Relaxed structures: Fm-3m BaO(100) on Pbca ZnAs(010)

6 cells of BaO(100) on 2 of ZnAs(010), with [011] along [001]; the film is strained by −3.2% and −3.5% in the plane and +2.7% along its normal. The learned potential PET-MAD placed the film on the substrate, for up to three pairs of terminations. DFT then relaxed up to 6 Å on each side of the interface, with the rest of the substrate held and the rest of the film rigid, and the same atoms of each slab alone.

The interface (56 As, 42 Ba, 42 O and 56 Zn atoms), relaxed in r2SCAN+rVV10:
196
Lattice="0 7.5307 0 -11.3219 0 0 0 0 57.6" pbc="T T F"
As -9.291 0.744 7.155
As -3.63 0.744 7.155
As -6.458 3.019 7.154
As -0.797 3.019 7.154
Zn -8.083 4.708 7.842
Zn -2.422 4.708 7.842
Zn -10.914 6.588 7.837
Zn -5.253 6.588 7.837
As -10.535 4.324 8.497
As -4.874 4.324 8.497
As -7.705 6.973 8.497
As -2.044 6.973 8.497
Zn -5.723 1.324 8.79
Zn -0.062 1.324 8.79
Zn -8.55 2.435 8.789
Zn -2.889 2.435 8.789
Zn -5.845 4.753 10.722
Zn -0.184 4.753 10.722
Zn -8.674 6.544 10.723
Zn -3.013 6.544 10.723
As -10.53 0.77 11.03
As -4.869 0.77 11.03
As -7.699 2.996 11.031
As -2.038 2.996 11.031
As -9.269 4.53 12.074
As -3.608 4.53 12.074
As -6.438 6.766 12.074
As -0.777 6.766 12.074
Zn -8.271 1.005 12.376
Zn -2.61 1.005 12.376
Zn -11.102 2.761 12.376
Zn -5.441 2.761 12.376
Zn -8.271 4.77 14.311
Zn -2.61 4.77 14.311
Zn -11.102 6.526 14.311
Zn -5.441 6.526 14.311
As -9.269 0.765 14.613
As -3.608 0.765 14.613
As -6.438 3.001 14.613
As -0.777 3.001 14.613
As -10.545 4.53 15.681
As -4.884 4.53 15.681
As -7.714 6.766 15.681
As -2.053 6.766 15.681
Zn -5.881 1.005 15.983
Zn -0.22 1.005 15.983
Zn -8.712 2.761 15.983
Zn -3.051 2.761 15.983
Zn -5.881 4.77 17.918
Zn -0.22 4.77 17.918
Zn -8.712 6.526 17.918
Zn -3.051 6.526 17.918
As -10.545 0.765 18.221
As -4.884 0.765 18.221
As -7.714 3.001 18.221
As -2.053 3.001 18.221
As -9.269 4.53 19.288
As -3.608 4.53 19.288
As -6.438 6.766 19.288
As -0.777 6.766 19.288
Zn -8.271 1.005 19.591
Zn -2.61 1.005 19.591
Zn -11.102 2.761 19.591
Zn -5.441 2.761 19.591
Zn -8.271 4.77 21.526
Zn -2.61 4.77 21.526
Zn -11.102 6.526 21.526
Zn -5.441 6.526 21.526
As -9.269 0.765 21.828
As -3.608 0.765 21.828
As -6.438 3.001 21.828
As -0.777 3.001 21.828
As -10.545 4.53 22.896
As -4.884 4.53 22.896
As -7.714 6.766 22.896
As -2.053 6.766 22.896
Zn -5.881 1.005 23.198
Zn -0.22 1.005 23.198
Zn -8.712 2.761 23.198
Zn -3.051 2.761 23.198
Zn -5.881 4.77 25.133
Zn -0.22 4.77 25.133
Zn -8.712 6.526 25.133
Zn -3.051 6.526 25.133
As -10.545 0.765 25.435
As -4.884 0.765 25.435
As -7.714 3.001 25.435
As -2.053 3.001 25.435
As -9.262 4.532 26.508
As -3.627 4.529 26.464
As -6.464 6.776 26.465
As -0.787 6.774 26.489
Zn -8.311 1.021 26.839
Zn -2.664 0.993 26.807
Zn -11.099 2.791 26.758
Zn -5.494 2.765 26.838
Zn -2.744 5.099 28.68
Zn -5.656 6.227 28.703
Zn -11.081 6.34 28.683
Zn -8.462 4.645 28.88
As -0.79 3.204 28.969
As -3.666 0.578 29.062
As -9.256 0.682 29.109
As -6.486 3.132 29.088
Zn -0.432 0.977 29.7
Zn -3.178 2.825 29.682
Zn -6.064 0.921 29.838
As -10.556 4.56 30.245
As -4.84 4.505 30.255
As -7.699 6.695 30.259
As -2.017 6.773 30.312
Zn -9.132 2.49 30.793
O -8.949 2.344 32.611
Ba -7.013 4.321 33.209
Ba -10.932 0.302 33.349
Ba -3.361 0.443 33.341
Ba -3.301 4.242 33.406
Ba -7.126 0.45 33.495
O -5.249 2.314 33.625
O -1.482 2.273 33.627
Ba -10.902 4.154 33.56
O -9 5.998 33.741
O -1.388 6.036 33.739
O -5.262 6.158 33.689
O -10.818 0.51 35.964
O -3.307 4.242 36.14
O -7.144 0.495 36.204
Ba -5.205 2.351 36.236
O -7.147 4.16 36.231
O -3.348 0.418 36.288
Ba -1.478 2.293 36.251
O -10.866 4.156 36.295
Ba -8.984 6.082 36.279
Ba -5.23 6.09 36.281
Ba -1.444 6.109 36.306
Ba -8.985 2.336 36.426
Ba -10.883 0.442 39.141
Ba -7.109 0.442 39.141
Ba -3.335 0.442 39.141
O -8.996 2.324 39.141
O -5.222 2.324 39.141
O -1.448 2.324 39.141
Ba -10.883 4.207 39.141
Ba -7.109 4.207 39.141
Ba -3.335 4.207 39.141
O -8.996 6.09 39.141
O -5.222 6.09 39.141
O -1.448 6.09 39.141
O -10.883 0.442 41.973
O -7.109 0.442 41.973
O -3.335 0.442 41.973
Ba -8.996 2.324 41.973
Ba -5.222 2.324 41.973
Ba -1.448 2.324 41.973
O -10.883 4.207 41.973
O -7.109 4.207 41.973
O -3.335 4.207 41.973
Ba -8.996 6.09 41.973
Ba -5.222 6.09 41.973
Ba -1.448 6.09 41.973
Ba -10.883 0.442 44.804
Ba -7.109 0.442 44.804
Ba -3.335 0.442 44.804
O -8.996 2.324 44.804
O -5.222 2.324 44.804
O -1.448 2.324 44.804
Ba -10.883 4.207 44.804
Ba -7.109 4.207 44.804
Ba -3.335 4.207 44.804
O -8.996 6.09 44.804
O -5.222 6.09 44.804
O -1.448 6.09 44.804
O -10.884 0.447 47.718
O -7.11 0.447 47.718
O -3.336 0.447 47.718
Ba -8.995 2.326 47.652
Ba -5.221 2.326 47.652
Ba -1.447 2.326 47.652
O -10.884 4.212 47.718
O -7.11 4.212 47.718
O -3.336 4.212 47.718
Ba -8.995 6.091 47.652
Ba -5.221 6.091 47.652
Ba -1.447 6.091 47.652
O -8.996 2.32 50.287
O -5.223 2.32 50.287
O -1.448 2.32 50.287
O -8.996 6.085 50.287
O -5.223 6.085 50.287
O -1.448 6.085 50.287
Ba -10.881 0.44 50.471
Ba -7.107 0.44 50.471
Ba -3.333 0.44 50.471
Ba -10.881 4.205 50.471
Ba -7.107 4.205 50.471
Ba -3.333 4.205 50.471

The strained slab of Fm-3m BaO(100) alone (42 Ba and 42 O atoms), relaxed in r2SCAN+rVV10:
84
Lattice="0 7.5307 0 -11.3219 0 0 0 0 30.24" pbc="T T F"
Ba -10.884 0.473 6.635
Ba -7.11 0.474 6.634
Ba -3.336 0.474 6.635
Ba -10.883 4.238 6.635
Ba -7.109 4.239 6.634
Ba -3.334 4.239 6.635
O -8.996 2.356 6.806
O -5.223 2.356 6.806
O -1.449 2.355 6.807
O -8.996 6.12 6.806
O -5.222 6.12 6.807
O -1.449 6.121 6.807
O -10.883 0.474 9.338
O -7.109 0.474 9.335
O -3.336 0.474 9.338
O -10.883 4.24 9.336
O -7.109 4.239 9.34
O -3.335 4.239 9.337
Ba -8.996 2.356 9.446
Ba -5.222 2.357 9.446
Ba -1.448 2.356 9.446
Ba -8.996 6.122 9.446
Ba -5.223 6.122 9.446
Ba -1.449 6.122 9.446
Ba -10.883 0.474 12.291
Ba -7.109 0.474 12.291
Ba -3.335 0.474 12.291
O -8.996 2.356 12.291
O -5.222 2.356 12.291
O -1.448 2.356 12.291
Ba -10.883 4.239 12.291
Ba -7.109 4.239 12.291
Ba -3.335 4.239 12.291
O -8.996 6.122 12.291
O -5.222 6.122 12.291
O -1.448 6.122 12.291
O -10.883 0.474 15.123
O -7.109 0.474 15.123
O -3.335 0.474 15.123
Ba -8.996 2.356 15.123
Ba -5.222 2.356 15.123
Ba -1.448 2.356 15.123
O -10.883 4.239 15.123
O -7.109 4.239 15.123
O -3.335 4.239 15.123
Ba -8.996 6.122 15.123
Ba -5.222 6.122 15.123
Ba -1.448 6.122 15.123
Ba -10.883 0.474 17.954
Ba -7.109 0.474 17.954
Ba -3.335 0.474 17.954
O -8.996 2.356 17.954
O -5.222 2.356 17.954
O -1.448 2.356 17.954
Ba -10.883 4.239 17.954
Ba -7.109 4.239 17.954
Ba -3.335 4.239 17.954
O -8.996 6.122 17.954
O -5.222 6.122 17.954
O -1.448 6.122 17.954
Ba -8.996 2.358 20.802
Ba -5.222 2.358 20.802
Ba -1.448 2.358 20.802
Ba -8.996 6.123 20.802
Ba -5.222 6.123 20.802
Ba -1.448 6.123 20.802
O -10.884 0.479 20.868
O -7.11 0.479 20.868
O -3.337 0.479 20.868
O -10.884 4.244 20.868
O -7.11 4.244 20.868
O -3.337 4.244 20.868
O -8.997 2.352 23.437
O -5.223 2.352 23.437
O -1.449 2.352 23.437
O -8.997 6.117 23.437
O -5.223 6.117 23.437
O -1.449 6.117 23.437
Ba -10.882 0.472 23.622
Ba -7.108 0.472 23.622
Ba -3.334 0.472 23.622
Ba -10.882 4.237 23.622
Ba -7.108 4.237 23.622
Ba -3.334 4.237 23.622
